Relaxed surfaces of Te5Ba6Sb2Mg2 (R-3m)

Miller indices refer to the conventional cell with roughly a = 4.9 Å, c = 85.1 Å. A slab's termination, or an adsorbate's site, needn't be the most stable one. Unless it was free, the lattice is the bulk crystal's, which may come from another functional.

A (1 0 -1 13) slab (18 Ba, 6 Mg, 6 Sb and 15 Te atoms), relaxed in r2SCAN+rVV10:
45
Lattice="4.8867 0 0 -2.4433 33.9632 0 0 0 25.204" pbc="T T F"
Te 2.443 19.383 8.542
Mg 0 12.938 8.573
Ba 0 16.923 8.623
Sb 2.443 14.339 8.673
Ba 0 21.876 8.753
Te 2.443 24.359 8.781
Ba 0 26.847 8.96
Te 2.443 29.34 8.986
Te 0 0.362 9.191
Ba 0 31.829 9.163
Ba 2.443 2.853 9.367
Te 0 5.352 9.395
Ba 2.443 7.839 9.558
Sb 0 10.402 9.643
Mg 2.443 11.836 10.377
Mg 2.443 15.134 11.46
Ba 2.443 19.195 12.05
Sb 0 16.622 12.069
Te 0 21.695 12.192
Ba 2.443 24.189 12.299
Te 0 26.688 12.398
Ba 2.443 29.183 12.5
Te 0 31.678 12.602
Ba 0 0.21 12.704
Te 2.443 2.705 12.806
Ba 0 5.204 12.905
Te 2.443 7.698 13.012
Sb 2.443 12.771 13.135
Ba 0 10.198 13.154
Mg 0 14.259 13.744
Mg 0 17.557 14.827
Sb 2.443 18.991 15.561
Ba 0 21.554 15.646
Te 2.443 24.041 15.809
Ba 0 26.54 15.837
Te 2.443 29.031 16.013
Ba 0 31.527 16.041
Te 0 0.053 16.218
Ba 2.443 2.546 16.244
Te 0 5.034 16.423
Ba 2.443 7.517 16.451
Sb 0 15.054 16.531
Ba 2.443 12.47 16.581
Mg 2.443 16.455 16.631
Te 0 10.01 16.662

A (1 0 -1 16) slab (24 Ba, 8 Mg, 8 Sb and 20 Te atoms), relaxed in r2SCAN+rVV10:
60
Lattice="4.8867 0 0 0 36.4228 0 0 0 27.8753" pbc="T T F"
Sb 0 9.702 8.193
Ba 2.443 7.158 8.286
Te 0 4.63 8.381
Ba 2.443 2.171 8.568
Te 0 36.089 8.61
Mg 2.443 10.912 8.829
Te 0 31.117 8.839
Ba 2.443 33.621 8.805
Ba 2.443 28.656 9.038
Te 0 26.139 9.076
Ba 2.443 23.694 9.294
Te 0 21.173 9.425
Ba 2.443 18.782 9.753
Mg 2.443 14.837 10.058
Sb 0 16.213 10.063
Sb 2.443 12.405 11.381
Ba 0 9.735 11.659
Te 2.443 7.299 11.806
Ba 0 4.816 11.854
Te 2.443 2.332 12.022
Mg 0 13.89 11.969
Ba 0 36.27 12.105
Te 2.443 33.782 12.248
Ba 0 31.302 12.345
Te 2.443 28.808 12.474
Ba 0 26.344 12.583
Te 2.443 23.818 12.718
Mg 0 17.249 12.776
Ba 0 21.371 12.921
Sb 2.443 18.782 13.238
Sb 0 15.018 14.638
Ba 2.443 12.429 14.954
Mg 2.443 16.551 15.099
Te 0 9.982 15.158
Ba 2.443 7.456 15.292
Te 0 4.992 15.401
Ba 2.443 2.499 15.53
Te 0 0.018 15.627
Ba 2.443 33.953 15.77
Mg 2.443 19.91 15.907
Te 0 31.469 15.853
Ba 2.443 28.985 16.021
Te 0 26.501 16.069
Ba 2.443 24.065 16.217
Sb 0 21.395 16.494
Sb 2.443 17.587 17.812
Mg 0 18.963 17.817
Ba 0 15.018 18.122
Te 2.443 12.627 18.45
Ba 0 10.106 18.582
Ba 0 5.145 18.838
Te 2.443 7.662 18.8
Te 2.443 2.683 19.036
Mg 0 22.889 19.047
Ba 0 0.179 19.07
Ba 0 31.63 19.307
Te 2.443 34.134 19.266
Te 2.443 29.17 19.494
Ba 0 26.643 19.589
Sb 2.443 24.098 19.682

A (1 0 -1 10) slab (36 Ba, 12 Mg, 12 Sb and 30 Te atoms), relaxed in r2SCAN+rVV10:
90
Lattice="9.7733 0 0 0 31.8777 0 0 0 27.1852" pbc="T T F"
Te 9.77 0.397 7.739
Ba 2.265 2.691 8.288
Ba 7.501 2.685 8.318
Te 4.885 4.958 8.579
Te 9.771 5.118 8.698
Ba 7.3 7.483 9.092
Ba 2.472 7.461 9.189
Te 0.001 9.88 9.409
Te 4.884 9.902 9.423
Mg 4.886 17.448 9.387
Mg 0 17.451 9.389
Sb 2.444 18.824 9.64
Sb 7.329 18.823 9.64
Ba 2.436 12.33 9.853
Ba 7.336 12.328 9.854
Ba 0 21.386 9.864
Ba 4.887 21.388 9.864
Te 2.438 23.824 10.049
Te 7.337 23.825 10.051
Sb 0 14.831 10.209
Sb 4.886 14.827 10.206
Ba 0.003 26.288 10.502
Ba 4.886 26.259 10.52
Te 2.475 28.708 10.861
Te 7.301 28.704 10.851
Ba 9.771 31.176 10.949
Mg 2.444 16.174 11.086
Mg 7.328 16.174 11.085
Ba 4.894 31.093 11.36
Te 2.49 1.817 11.591
Te 7.287 1.818 11.617
Ba 0.013 4.322 12.131
Ba 4.878 4.33 12.071
Te 7.329 6.801 12.453
Mg 2.443 19.306 12.501
Mg 7.33 19.306 12.501
Te 2.445 6.773 12.567
Ba 0.018 9.289 12.884
Ba 4.868 9.293 12.898
Te 2.442 11.761 13.265
Te 7.331 11.754 13.252
Sb 0 20.713 13.26
Sb 4.887 20.713 13.26
Ba 2.445 23.271 13.512
Ba 7.329 23.272 13.514
Ba 4.888 14.224 13.671
Ba 9.772 14.225 13.673
Sb 2.444 16.783 13.925
Sb 7.33 16.783 13.925
Te 0.002 25.735 13.92
Te 4.886 25.742 13.934
Ba 2.425 28.207 14.301
Ba 7.348 28.203 14.287
Te 9.772 30.723 14.618
Mg 0 18.19 14.684
Mg 4.886 18.19 14.684
Te 4.887 30.695 14.732
Ba 2.431 1.297 15.054
Ba 7.339 1.288 15.115
Te 4.93 3.8 15.568
Te 9.727 3.802 15.595
Ba 7.323 6.403 15.826
Mg 4.888 21.322 16.1
Mg 9.772 21.322 16.099
Ba 2.446 6.32 16.236
Te 4.915 8.792 16.334
Te 9.742 8.788 16.324
Ba 2.44 11.208 16.683
Ba 7.331 11.237 16.665
Sb 2.444 22.665 16.976
Sb 7.33 22.669 16.979
Te 0.006 13.672 17.136
Te 4.88 13.671 17.134
Ba 2.444 16.11 17.321
Ba 7.329 16.108 17.321
Ba 0.007 25.166 17.333
Ba 4.88 25.168 17.331
Sb -0.001 18.672 17.545
Sb 4.888 18.673 17.545
Mg 2.443 20.045 17.796
Mg 7.33 20.048 17.798
Te 2.442 27.616 17.776
Te 7.333 27.594 17.762
Ba 9.745 30.035 17.996
Ba 4.917 30.013 18.093
Te 2.446 0.501 18.488
Te 7.331 0.66 18.606
Ba 0.178 2.927 18.897
Ba 4.715 2.933 18.867
Te 2.447 5.221 19.446

A (10-17) slab (36 Ba, 12 Mg, 12 Sb and 30 Te atoms), relaxed in r2SCAN+rVV10:
90
Lattice="9.7733 0 0 -2.4433 30.244 0 0 0 27.8271" pbc="T T F"
Ba 0.009 23.538 7.866
Ba 0.006 6.302 8.026
Te 7.382 25.588 8.446
Te 2.394 25.595 8.477
Te 2.399 8.358 8.62
Te 7.378 8.356 8.597
Ba 4.896 27.798 9.207
Ba 4.891 10.57 9.336
Ba -0.01 27.899 9.3
Ba -0.003 10.662 9.421
Mg 2.44 15.76 9.575
Mg 7.333 15.752 9.596
Te 4.913 0.008 9.822
Te 9.748 0.03 9.905
Sb -0.002 17.108 9.994
Sb 4.888 17.084 9.997
Sb 2.455 13.075 10.05
Sb 7.319 13.065 10.095
Ba 2.493 2.301 10.642
Ba 2.489 19.546 10.602
Ba 7.282 19.549 10.602
Ba 7.282 2.312 10.657
Te 0.002 21.983 10.876
Te 0.006 4.761 11.036
Mg 0.006 14.278 11.091
Mg 4.881 14.266 11.098
Te 4.882 21.928 11.093
Te 4.878 4.693 11.285
Ba 2.496 24.411 11.733
Ba 7.275 24.409 11.722
Ba 2.5 7.18 11.877
Ba 7.27 7.177 11.866
Te 4.895 26.815 12.532
Te -0.011 26.782 12.569
Te -0.013 9.555 12.718
Te 4.897 9.595 12.683
Mg -0.001 17.203 12.905
Mg 4.888 17.2 12.909
Ba 2.44 29.192 13.2
Ba 7.332 29.184 13.242
Ba 2.436 11.957 13.378
Ba 7.336 11.958 13.412
Sb 2.441 18.497 13.845
Sb 7.333 18.496 13.849
Te 2.427 1.383 13.905
Te 7.346 1.381 13.922
Sb -0.003 14.511 13.978
Sb 4.889 14.511 13.982
Ba -0.006 21.049 14.415
Ba 4.894 21.05 14.449
Ba -0.002 3.823 14.585
Ba 4.89 3.816 14.627
Mg 2.442 15.808 14.918
Mg 7.331 15.805 14.922
Te 2.433 23.413 15.144
Te 7.343 23.453 15.109
Te 2.435 6.193 15.295
Te 7.341 6.226 15.258
Ba 4.83 25.827 15.95
Ba 0.06 25.83 15.961
Ba 0.055 8.598 16.105
Ba 4.834 8.597 16.094
Te 2.452 28.314 16.542
Te 2.448 11.079 16.734
Mg 2.449 18.741 16.729
Mg 7.324 18.729 16.736
Te 7.324 28.246 16.791
Te 7.328 11.025 16.951
Ba 2.492 0.452 17.17
Ba 7.281 0.462 17.185
Ba 0.048 13.459 17.225
Ba 4.841 13.461 17.225
Sb 0.011 19.942 17.732
Sb 2.442 15.924 17.83
Sb 7.332 15.899 17.833
Sb 4.875 19.933 17.777
Te 0.026 2.733 17.922
Te 4.861 2.755 18.006
Mg -0.003 17.256 18.231
Mg 4.89 17.247 18.252
Ba 7.333 22.345 18.406
Ba 7.34 5.108 18.527
Ba 2.439 22.438 18.491
Ba 2.434 5.21 18.62
Te 4.931 24.65 19.207
Te -0.048 24.652 19.23
Te -0.052 7.42 19.381
Te 4.936 7.413 19.35
Ba 7.325 26.705 19.801
Ba 7.321 9.469 19.961
